Relaxed surfaces of Mo4N2PdAu (P2/m)

Miller indices refer to the conventional cell with roughly a = 5.0 Å, b = 2.9 Å, c = 14.6 Å, beta = 89.7°. A slab's termination, or an adsorbate's site, needn't be the most stable one. Unless it was free, the lattice is the bulk crystal's, which may come from another functional.

A (001) slab with H added as an adsorbate (4 Au, 1 H, 16 Mo, 8 N and 4 Pd atoms), relaxed in r2SCAN with the first 24 atoms held:
33
Lattice="2.8681 4.9529 0 -2.8681 4.9529 0 0 0 26.9174" pbc="T T F"
Au -1.434 5.777 5.986
Au 1.434 5.777 5.986
Pd 0 3.301 6.13
Pd 0 8.254 6.13
Mo 0 1.626 8.273
Mo -1.434 4.13 8.275
Mo 1.434 4.13 8.275
Mo 0 6.579 8.273
N 0 3.292 9.648
N 0 8.245 9.648
N -1.434 5.773 9.666
N 1.434 5.773 9.666
Mo 0 1.644 11.064
Mo -1.434 4.115 11.061
Mo 1.434 4.115 11.061
Mo 0 6.597 11.064
Mo 0 3.309 13.353
Mo -1.434 5.79 13.356
Mo 1.434 5.79 13.356
Mo 0 8.262 13.353
N 0 1.66 14.769
N -1.434 4.133 14.751
N 1.434 4.133 14.751
N 0 6.613 14.769
Mo -0.011 3.322 16.135
Mo 1.434 5.787 16.135
Mo 0.011 8.275 16.135
Mo -1.434 5.777 16.151
Pd 0.027 1.678 18.328
Pd -0.027 6.631 18.328
Au -1.434 4.143 18.441
Au 1.434 4.165 18.414
H -1.433 7.385 19.282

A (001) slab with H added as an adsorbate (4 Au, 1 H, 16 Mo, 8 N and 4 Pd atoms), relaxed in r2SCAN with the first 24 atoms held:
33
Lattice="2.8681 4.9529 0 -2.8681 4.9529 0 0 0 26.9174" pbc="T T F"
Au -1.434 5.777 5.986
Au 1.434 5.777 5.986
Pd 0 3.301 6.13
Pd 0 8.254 6.13
Mo 0 1.626 8.273
Mo -1.434 4.13 8.275
Mo 1.434 4.13 8.275
Mo 0 6.579 8.273
N 0 3.292 9.648
N 0 8.245 9.648
N -1.434 5.773 9.666
N 1.434 5.773 9.666
Mo 0 1.644 11.064
Mo -1.434 4.115 11.061
Mo 1.434 4.115 11.061
Mo 0 6.597 11.064
Mo 0 3.309 13.353
Mo -1.434 5.79 13.356
Mo 1.434 5.79 13.356
Mo 0 8.262 13.353
N 0 1.66 14.769
N -1.434 4.133 14.751
N 1.434 4.133 14.751
N 0 6.613 14.769
Mo -0.011 3.323 16.14
Mo -1.435 5.777 16.128
Mo 1.434 5.782 16.145
Mo 0.01 8.275 16.14
Pd -0.014 1.648 18.339
Pd 0.014 6.601 18.337
Au -1.434 4.134 18.407
Au 1.434 4.109 18.452
H 1.435 5.866 19.246

A (001) slab with H added as an adsorbate (4 Au, 1 H, 16 Mo, 8 N and 4 Pd atoms), relaxed in r2SCAN with the first 24 atoms held:
33
Lattice="2.8681 4.9529 0 -2.8681 4.9529 0 0 0 26.9174" pbc="T T F"
Au -1.434 5.777 5.986
Au 1.434 5.777 5.986
Pd 0 3.301 6.13
Pd 0 8.254 6.13
Mo 0 1.626 8.273
Mo -1.434 4.13 8.275
Mo 1.434 4.13 8.275
Mo 0 6.579 8.273
N 0 3.292 9.648
N 0 8.245 9.648
N -1.434 5.773 9.666
N 1.434 5.773 9.666
Mo 0 1.644 11.064
Mo -1.434 4.115 11.061
Mo 1.434 4.115 11.061
Mo 0 6.597 11.064
Mo 0 3.309 13.353
Mo -1.434 5.79 13.356
Mo 1.434 5.79 13.356
Mo 0 8.262 13.353
N 0 1.66 14.769
N -1.434 4.133 14.751
N 1.434 4.133 14.751
N 0 6.613 14.769
Mo 0 3.309 16.122
Mo -1.433 5.783 16.135
Mo 1.433 5.783 16.135
Mo 0 8.265 16.166
Pd 0 1.638 18.279
Pd 0 6.552 18.334
Au -1.446 4.108 18.437
Au 1.446 4.108 18.437
H 0 4.995 19.374

A (001) slab with H added as an adsorbate (4 Au, 1 H, 16 Mo, 8 N and 4 Pd atoms), relaxed in r2SCAN with the first 24 atoms held:
33
Lattice="2.8681 4.9529 0 -2.8681 4.9529 0 0 0 26.9174" pbc="T T F"
Au -1.434 5.777 5.986
Au 1.434 5.777 5.986
Pd 0 3.301 6.13
Pd 0 8.254 6.13
Mo 0 1.626 8.273
Mo -1.434 4.13 8.275
Mo 1.434 4.13 8.275
Mo 0 6.579 8.273
N 0 3.292 9.648
N 0 8.245 9.648
N -1.434 5.773 9.666
N 1.434 5.773 9.666
Mo 0 1.644 11.064
Mo -1.434 4.115 11.061
Mo 1.434 4.115 11.061
Mo 0 6.597 11.064
Mo 0 3.309 13.353
Mo -1.434 5.79 13.356
Mo 1.434 5.79 13.356
Mo 0 8.262 13.353
N 0 1.66 14.769
N -1.434 4.133 14.751
N 1.434 4.133 14.751
N 0 6.613 14.769
Mo 0 3.339 16.137
Mo -1.418 5.771 16.14
Mo 1.419 5.772 16.139
Mo 0 8.272 16.14
Pd 0.013 1.646 18.317
Pd 0.001 6.604 18.314
Au -1.434 4.125 18.431
Au 1.436 4.131 18.427
H 0.108 1.619 19.898

A (001) slab (4 Au, 16 Mo, 8 N and 4 Pd atoms), relaxed in HSE06+D4 with the first 24 atoms held:
32
Lattice="2.8681 4.9529 0 -2.8681 4.9529 0 0 0 26.9174" pbc="T T F"
Au -1.434 5.777 5.986
Au 1.434 5.777 5.986
Pd 0 3.301 6.13
Pd 0 8.254 6.13
Mo 0 1.626 8.273
Mo -1.434 4.13 8.275
Mo 1.434 4.13 8.275
Mo 0 6.579 8.273
N 0 3.292 9.648
N 0 8.245 9.648
N -1.434 5.773 9.666
N 1.434 5.773 9.666
Mo 0 1.644 11.064
Mo -1.434 4.115 11.061
Mo 1.434 4.115 11.061
Mo 0 6.597 11.064
Mo 0 3.309 13.353
Mo -1.434 5.79 13.356
Mo 1.434 5.79 13.356
Mo 0 8.262 13.353
N 0 1.66 14.769
N -1.434 4.133 14.751
N 1.434 4.133 14.751
N 0 6.613 14.769
Mo 0 3.331 16.101
Mo -1.434 5.774 16.1
Mo 1.434 5.774 16.1
Mo 0 8.284 16.101
Pd 0 1.657 18.216
Pd 0 6.61 18.216
Au -1.434 4.128 18.351
Au 1.434 4.128 18.351

A (001) slab with H added as an adsorbate (4 Au, 1 H, 16 Mo, 8 N and 4 Pd atoms), relaxed in HSE06+D4 with the first 24 atoms held:
33
Lattice="2.8681 4.9529 0 -2.8681 4.9529 0 0 0 26.9174" pbc="T T F"
Au -1.434 5.777 5.986
Au 1.434 5.777 5.986
Pd 0 3.301 6.13
Pd 0 8.254 6.13
Mo 0 1.626 8.273
Mo -1.434 4.13 8.275
Mo 1.434 4.13 8.275
Mo 0 6.579 8.273
N 0 3.292 9.648
N 0 8.245 9.648
N -1.434 5.773 9.666
N 1.434 5.773 9.666
Mo 0 1.644 11.064
Mo -1.434 4.115 11.061
Mo 1.434 4.115 11.061
Mo 0 6.597 11.064
Mo 0 3.309 13.353
Mo -1.434 5.79 13.356
Mo 1.434 5.79 13.356
Mo 0 8.262 13.353
N 0 1.66 14.769
N -1.434 4.133 14.751
N 1.434 4.133 14.751
N 0 6.613 14.769
Mo -0.011 3.32 16.093
Mo -1.434 5.774 16.113
Mo 1.434 5.791 16.086
Mo 0.01 8.273 16.093
Pd 0.032 1.68 18.252
Au 1.434 4.154 18.324
Pd -0.032 6.632 18.253
Au -1.434 4.141 18.379
H -1.434 7.36 19.191
